Relaxed structures: P63/mmc MnTe(11-20) on I41/a ZrGeO4(001)

1 cell of MnTe(11-20) on 2 of ZrGeO4(001), with [1-100] along [110]; the film is strained by +4.8% and −3.3% in the plane and −0.2% along its normal. The learned potential PET-MAD placed the film on the substrate, for up to three pairs of terminations. DFT then relaxed up to 6 Å on each side of the interface, with the rest of the substrate held and the rest of the film rigid, and the same atoms of each slab alone.

The interface (14 Ge, 22 Mn, 56 O, 22 Te and 14 Zr atoms), relaxed in r2SCAN+rVV10:
128
Lattice="4.8685 4.8685 0 -4.8685 4.8685 0 0 0 53.76" pbc="T T F"
O 1.043 1.234 6.56
O -1.047 3.633 6.56
O 1.043 6.102 6.56
O -1.047 8.502 6.56
Ge 0 4.867 7.294
Ge 0 9.735 7.294
Zr 2.433 2.433 7.521
Zr 2.433 7.302 7.521
O -3.622 3.982 8.231
O 1.246 3.982 8.231
O -1.246 5.753 8.232
O 3.622 5.753 8.232
O 1.318 1.591 9.261
O -1.319 3.276 9.261
O 1.318 6.46 9.261
O -1.319 8.145 9.261
Ge 0 2.434 10.086
Zr -2.434 4.867 10.076
Zr 2.434 4.867 10.076
Ge 0 7.303 10.086
O -0.842 1.128 10.937
O 0.843 3.741 10.936
O -0.842 5.996 10.937
O 0.843 8.61 10.936
O -1.594 3.732 11.859
O 3.275 3.732 11.859
O -3.275 6.005 11.859
O 1.594 6.005 11.859
Zr 0 0 12.727
Ge -2.434 2.434 12.727
Ge 2.434 2.434 12.727
Zr 0 4.869 12.727
O -1.137 1.594 13.595
O 1.137 3.275 13.595
O -1.137 6.463 13.595
O 1.137 8.143 13.595
O -1.137 4.028 14.497
O 3.732 4.028 14.497
O -3.732 5.709 14.497
O 1.137 5.709 14.497
Zr 0 2.434 15.365
Ge -2.434 4.869 15.365
Ge 2.434 4.869 15.365
Zr 0 7.303 15.365
O -3.275 3.571 16.233
O 1.594 3.571 16.233
O -1.594 6.166 16.233
O 3.275 6.166 16.233
O 0.84 1.297 17.136
O -0.84 3.571 17.136
O 0.84 6.166 17.136
O -0.84 8.44 17.136
Ge 0 0 18.003
Zr -2.434 2.434 18.003
Zr 2.434 2.434 18.003
Ge 0 4.869 18.003
O -3.571 4.028 18.871
O 1.297 4.028 18.871
O -1.297 5.709 18.871
O 3.571 5.709 18.871
O 1.3 1.588 19.793
O -1.3 3.281 19.793
O 1.283 6.462 19.766
O -1.283 8.145 19.766
Ge 0.001 2.435 20.642
Zr -2.434 4.869 20.638
Zr 2.435 4.869 20.645
Ge 0 7.304 20.665
O -0.853 1.17 21.524
O 0.854 3.7 21.524
O -0.892 6.003 21.49
O 0.893 8.604 21.489
O 3.378 3.726 22.345
O 1.492 6.012 22.346
O -1.565 3.689 22.53
O -3.303 6.051 22.531
Ge 2.497 2.497 23.294
Zr -4.844 4.889 23.265
Zr -0.023 4.85 23.264
Ge 2.373 7.242 23.294
O -1.097 6.52 24.141
O 1.099 8.087 24.141
O 1.501 3.621 24.193
O 3.37 6.118 24.192
Mn 2.434 4.867 25.908
Mn 0.001 7.302 25.898
Te -0.455 4.452 26.153
Te -4.415 5.283 26.153
Te 2.846 2.855 27.959
Te 2.022 6.879 27.959
Mn -0.001 2.433 28.05
Mn -2.435 4.867 28.089
Mn 2.434 4.867 30.023
Mn -0.001 7.301 30.026
Te 0.409 0.409 30.079
Te -0.409 4.456 30.078
Mn -0.001 2.432 32.101
Te 2.848 2.847 32.1
Mn -2.434 4.866 32.1
Te 2.018 6.886 32.1
Te 0.414 0.413 34.153
Te -0.416 4.452 34.153
Mn 2.434 4.866 34.154
Mn 0.001 7.3 34.153
Mn -0.001 2.432 36.206
Te 2.848 2.847 36.206
Mn -2.434 4.866 36.205
Te 2.018 6.886 36.206
Te 0.414 0.413 38.259
Te -0.416 4.452 38.258
Mn 2.434 4.866 38.259
Mn 0.001 7.3 38.258
Mn -0.001 2.432 40.312
Te 2.848 2.847 40.311
Mn -2.434 4.866 40.311
Te 2.018 6.886 40.311
Mn 2.433 4.869 42.34
Mn -0.001 7.303 42.339
Te -0.407 4.463 42.519
Te -4.464 5.272 42.518
Te 2.77 2.774 44.474
Te 2.097 6.966 44.474
Mn -0.003 2.441 44.926
Mn -2.439 4.871 44.915
Mn 2.431 4.869 46.307
Mn -0.002 7.306 46.306
Te 0.263 0.267 47.055
Te -0.268 4.609 47.057

The strained slab of P63/mmc MnTe(11-20) alone (22 Mn and 22 Te atoms), relaxed in r2SCAN+rVV10:
44
Lattice="4.8685 4.8685 0 -4.8685 4.8685 0 0 0 35.84" pbc="T T F"
Te 0.051 0.181 7.079
Te -0.177 4.823 7.069
Mn 2.354 4.835 7.993
Mn 0.035 7.384 7.992
Mn 0.133 1.576 9.397
Mn -1.578 4.734 9.383
Te 2.194 7.033 9.777
Te -2.165 7.541 9.776
Te 0.343 0.354 11.896
Te -0.36 4.52 11.89
Mn 2.416 4.862 11.956
Mn 0 7.315 11.953
Mn -0.002 2.43 14.003
Te 2.847 2.846 14.002
Mn -2.435 4.865 14.002
Te 2.017 6.885 14.002
Te 0.412 0.412 16.055
Te -0.417 4.451 16.055
Mn 2.433 4.865 16.056
Mn -0.001 7.299 16.054
Mn -0.002 2.43 18.108
Te 2.847 2.846 18.108
Mn -2.435 4.865 18.107
Te 2.017 6.885 18.107
Te 0.412 0.412 20.16
Te -0.417 4.451 20.16
Mn 2.433 4.865 20.161
Mn -0.001 7.299 20.16
Mn -0.002 2.43 22.214
Te 2.847 2.846 22.213
Mn -2.435 4.865 22.213
Te 2.017 6.885 22.213
Mn 2.431 4.868 24.242
Mn -0.002 7.302 24.24
Te -0.408 4.462 24.421
Te -4.465 5.27 24.419
Te 2.769 2.772 26.376
Te 2.096 6.965 26.376
Mn -0.004 2.44 26.827
Mn -2.44 4.87 26.817
Mn 2.43 4.868 28.209
Mn -0.003 7.305 28.208
Te 0.261 0.266 28.957
Te -0.269 4.607 28.959
